Relaxed surfaces of AsSr3Br3 (Pm-3m)

Miller indices refer to the conventional cell with roughly a = 6.2 Å. A slab's termination, or an adsorbate's site, needn't be the most stable one. Unless it was free, the lattice is the bulk crystal's, which may come from another functional.

A (100) slab (3 As, 9 Br and 9 Sr atoms), relaxed in r2SCAN with the first 7 atoms held:
21
Lattice="6.253 0 0 0 6.253 0 0 0 31.0325" pbc="T T F"
As 0 0 13.953
Sr 3.127 0 13.953
Sr 0 3.127 13.953
Br 3.127 3.127 13.953
Sr 0 0 17.08
Br 3.127 0 17.08
Br 0 3.127 17.08
Br 3.127 3.127 7.19
As 0 0 7.736
Sr 3.127 0 7.71
Sr 0 3.127 7.71
Sr 0 0 10.815
Br 3.127 0 10.812
Br 0 3.127 10.812
Br 3.127 3.127 20.111
As 0 0 20.195
Sr 3.127 0 20.231
Sr 0 3.127 20.231
Sr 0 0 23.18
Br 3.127 0 23.339
Br 0 3.127 23.339

A (100) slab (6 As, 18 Br and 18 Sr atoms), relaxed in r2SCAN:
42
Lattice="6.253 0 0 0 12.506 0 0 0 34.159" pbc="T T F"
Br 3.127 0.221 7.565
Br 0 9.375 7.646
Sr 0 12.231 7.785
Br 3.127 3.158 10.563
Sr 3.127 0.014 10.712
As 0 0.052 10.738
Sr 0 9.252 10.673
Br 3.127 9.391 10.797
As 0 6.205 10.945
Sr 3.127 6.269 10.907
Sr 0 3.205 10.964
Br 3.127 0.078 13.857
Br 0 9.398 13.895
Sr 0 12.485 13.908
Br 0 3.104 14.009
Br 3.127 6.208 14.021
Sr 0 6.27 13.999
As 0 0 17.02
Sr 3.127 0.004 17.018
Sr 0 9.381 17.031
Br 3.127 9.382 17.02
Sr 0 3.128 17.128
Br 3.127 3.129 17.139
As 0 6.253 17.139
Sr 3.127 6.257 17.141
Br 0 9.357 20.15
Br 3.127 12.461 20.138
Sr 0 0.017 20.16
Br 0 3.145 20.264
Sr 0 6.232 20.251
Br 3.127 6.331 20.302
Sr 0 9.458 23.195
As 0 12.458 23.214
Sr 3.127 0.016 23.252
Br 3.127 3.138 23.362
As 0 6.305 23.421
Sr 3.127 6.267 23.447
Sr 0 2.999 23.486
Br 3.127 9.411 23.596
Sr 0 5.978 26.374
Br 0 3.122 26.513
Br 3.127 6.474 26.594

A (110) slab (4 As, 12 Br and 12 Sr atoms), relaxed in r2SCAN:
28
Lattice="6.253 0 0 0 8.8431 0 0 0 33.0862" pbc="T T F"
Br 3.127 2.507 7.406
Sr 0 2.288 7.99
Br 0 0.015 9.866
As 0 4.357 9.977
Sr 3.127 4.37 9.97
Sr 0 6.635 12.048
Br 3.127 6.679 12.017
Br 3.127 2.169 12.136
Sr 0 2.157 12.162
Br 0 4.406 14.326
As 0 8.784 14.338
Sr 3.127 8.789 14.341
Sr 0 2.17 16.539
Br 3.127 2.154 16.547
Sr 0 6.591 16.548
Br 3.127 6.576 16.539
As 0 4.362 18.749
Sr 3.127 4.367 18.745
Br 0 8.828 18.76
Sr 0 6.578 20.924
Br 3.127 6.591 20.95
Sr 0 2.213 21.038
Br 3.127 2.258 21.069
As 0 8.778 23.109
Sr 3.127 8.791 23.116
Br 0 4.436 23.22
Sr 0 6.709 25.096
Br 3.127 6.929 25.68

A (310) slab (6 As, 18 Br and 18 Sr atoms), relaxed in r2SCAN with the first 18 atoms held:
42
Lattice="6.253 0 0 0 19.7737 0 0 0 29.2416" pbc="T T F"
Sr 0 4.943 12.643
Br 3.127 4.943 12.643
Sr 0 14.83 12.643
Br 3.127 14.83 12.643
As 0 1.977 13.632
Sr 3.127 1.977 13.632
Br 0 11.864 13.632
Sr 0 8.898 14.621
Br 3.127 8.898 14.621
Sr 0 18.785 14.621
Br 3.127 18.785 14.621
Br 0 5.932 15.609
As 0 15.819 15.609
Sr 3.127 15.819 15.609
Sr 0 2.966 16.598
Br 3.127 2.966 16.598
Sr 0 12.853 16.598
Br 3.127 12.853 16.598
As 0 19.558 7.844
Sr 3.127 19.584 7.761
Br 3.127 16.48 8.206
Sr 0 16.668 8.685
Sr 3.127 13.762 9.729
As 0 13.757 9.765
Br 3.127 10.651 10.196
Sr 0 0.79 10.625
Br 3.127 1.265 10.566
Sr 0 10.835 10.7
As 0 7.878 11.703
Sr 3.127 7.916 11.71
Br 0 17.734 11.689
Br 0 0.05 17.584
As 0 9.944 17.553
Sr 3.127 9.905 17.644
Sr 0 16.79 18.427
Br 3.127 6.889 18.457
Br 3.127 16.873 18.541
Sr 0 7.211 18.66
Br 0 13.918 19.531
Sr 0 10.951 20.434
Br 3.127 11.048 20.502
Br 0 8.14 21.439

A (210) slab (4 As, 12 Br and 12 Sr atoms), relaxed in r2SCAN with the first 14 atoms held:
28
Lattice="6.253 0 0 0 13.9821 0 0 0 27.9839" pbc="T T F"
Sr 0 5.593 11.895
Br 3.127 5.593 11.895
Br 0 12.584 11.895
As 0 2.796 13.293
Sr 3.127 2.796 13.293
Sr 0 9.787 13.293
Br 3.127 9.787 13.293
Sr 0 0 14.691
Br 3.127 0 14.691
Br 0 6.991 14.691
Sr 0 4.195 16.089
Br 3.127 4.195 16.089
As 0 11.186 16.089
Sr 3.127 11.186 16.089
As 0 13.837 7.846
Sr 3.127 13.859 7.759
Br 3.127 10.853 8.652
Sr 0 11.102 9.092
Br 3.127 1.694 10.339
Sr 0 1.248 10.46
Sr 3.127 8.391 10.548
As 0 8.349 10.568
Br 3.127 8.329 17.378
Br 0 1.469 17.456
Sr 0 8.65 17.56
Sr 0 12.606 18.771
Br 3.127 12.752 18.762
Br 0 9.981 20.175
